Relaxed surfaces of NbTaN (P4/nmm)

Miller indices refer to the conventional cell with roughly a = 3.1 Å, c = 7.9 Å. A slab's termination, or an adsorbate's site, needn't be the most stable one. Unless it was free, the lattice is the bulk crystal's, which may come from another functional.

A (313) slab (22 N, 22 Nb and 22 Ta atoms), relaxed in r2SCAN:
66
Lattice="8.5695 0 0 -1.1631 9.9157 0 0 0 25.4224" pbc="T T F"
N -0.81 8.719 7.813
Ta 3.174 6.687 7.854
Nb 5.632 5.287 8.09
Ta 1.083 8.502 8.102
N 7.539 5.484 8.517
N 5.036 7.233 8.55
Nb 8.166 0.415 8.733
Ta 3.16 3.875 8.672
Nb 5.627 2.067 8.88
Ta 0.874 5.588 8.995
N 7.591 2.444 9.309
Nb 7.096 7.452 9.436
Ta 3.032 0.883 9.539
Nb 4.206 8.962 9.512
N 5.055 4.073 9.617
Ta 0.981 2.676 9.966
Nb 7.115 4.293 10.394
N 6.307 9.276 10.362
N 5.006 1.054 10.527
Nb 4.256 6.055 10.468
Ta 1.875 7.72 10.584
Ta -0.142 9.53 11.027
Nb 7.122 1.329 11.335
Nb 4.181 3.016 11.321
N 6.3 6.263 11.259
N 3.875 8.009 11.447
Ta 1.854 4.733 11.533
Ta -0.23 6.502 11.939
N 6.286 3.253 12.183
Nb 5.995 8.249 12.241
Nb 3.01 9.914 12.234
N 3.865 4.963 12.344
Ta 1.831 1.729 12.498
Ta -0.24 3.484 12.924
N 6.296 0.25 13.078
N 3.874 1.959 13.239
Nb 5.987 5.214 13.188
Nb 3.003 6.879 13.182
Ta 0.658 8.627 13.483
Ta 8.307 0.479 13.89
N 5.122 7.12 13.975
Nb 5.98 2.196 14.102
Nb 3.039 3.884 14.087
N 2.697 8.866 14.164
Ta 0.57 5.598 14.395
Ta 7.123 7.409 14.839
N 5.154 4.158 14.896
Nb 3.045 0.92 15.028
Nb 4.741 9.074 14.954
N 2.69 5.852 15.061
Ta 0.61 2.536 15.456
N 5.105 1.14 15.805
Ta 7.128 4.329 15.883
Nb 4.792 6.167 15.911
Nb 1.902 7.676 15.986
N 2.569 2.769 16.113
Ta -0.447 9.54 16.427
Nb 4.534 3.146 16.543
Nb 1.994 4.798 16.69
Ta 7.001 1.337 16.75
N 3.961 7.896 16.873
N 1.458 9.644 16.905
Ta -0.655 6.627 17.32
Nb 3.366 9.842 17.333
N 1.238 6.409 17.609
Ta 5.823 8.442 17.568

A (215) slab (20 N, 20 Nb and 20 Ta atoms), relaxed in r2SCAN:
60
Lattice="7.0595 0 0 0 10.6446 0 0 0 27.862" pbc="T T F"
N 6.323 1.144 7.904
Nb 1.071 1.786 8.48
N 3.146 2.272 8.718
Ta 5.902 10.167 8.871
Nb 5.237 2.459 9.335
Ta 3.708 8.479 9.358
N 0.374 3.235 9.641
Ta 3.25 0.52 9.883
Nb 2.592 3.464 10.377
Ta 1.099 9.562 10.396
N 4.615 4.14 10.551
Nb 1.819 6.776 10.637
N 3.972 7.063 10.732
Ta 0.374 1.495 11.068
Nb 6.634 4.417 11.228
Nb 5.947 7.747 11.29
Ta 5.292 10.512 11.52
N 1.74 5.065 11.756
N 1 8.025 11.995
Ta 4.598 2.494 12.076
Nb 3.963 5.436 12.203
Nb 3.167 8.633 12.324
Ta 2.482 0.836 12.641
N 6.008 6.048 12.739
N 5.31 8.915 13.009
Ta 1.759 3.512 13.147
Nb 0.375 9.604 13.339
Nb 1.049 6.33 13.498
Ta 6.71 1.773 13.702
N 3.187 6.977 13.796
N 2.461 9.878 14.066
Ta 5.997 4.437 14.16
Nb 4.599 10.525 14.364
Nb 5.273 7.251 14.523
Ta 3.889 2.699 14.716
N 0.338 7.94 14.853
N 6.7 0.162 15.123
Ta 3.166 5.375 15.221
Nb 2.48 8.222 15.538
Nb 1.685 0.774 15.659
Ta 1.049 3.716 15.786
N 4.647 8.83 15.867
N 3.907 1.145 16.106
Ta 0.356 6.343 16.342
Nb 6.073 1.793 16.634
Nb 6.76 9.108 16.572
Ta 5.274 4.716 16.794
N 1.675 9.792 17.131
Nb 3.828 10.079 17.225
N 1.033 2.071 17.311
Nb 3.055 2.746 17.485
Ta 4.548 7.293 17.466
Ta 2.398 5.69 17.979
N 5.273 2.976 18.221
Nb 0.411 3.752 18.527
Ta 1.939 8.376 18.504
Ta 6.806 6.688 18.991
N 2.501 3.939 19.144
Nb 4.576 4.424 19.382
N 6.384 5.066 19.958
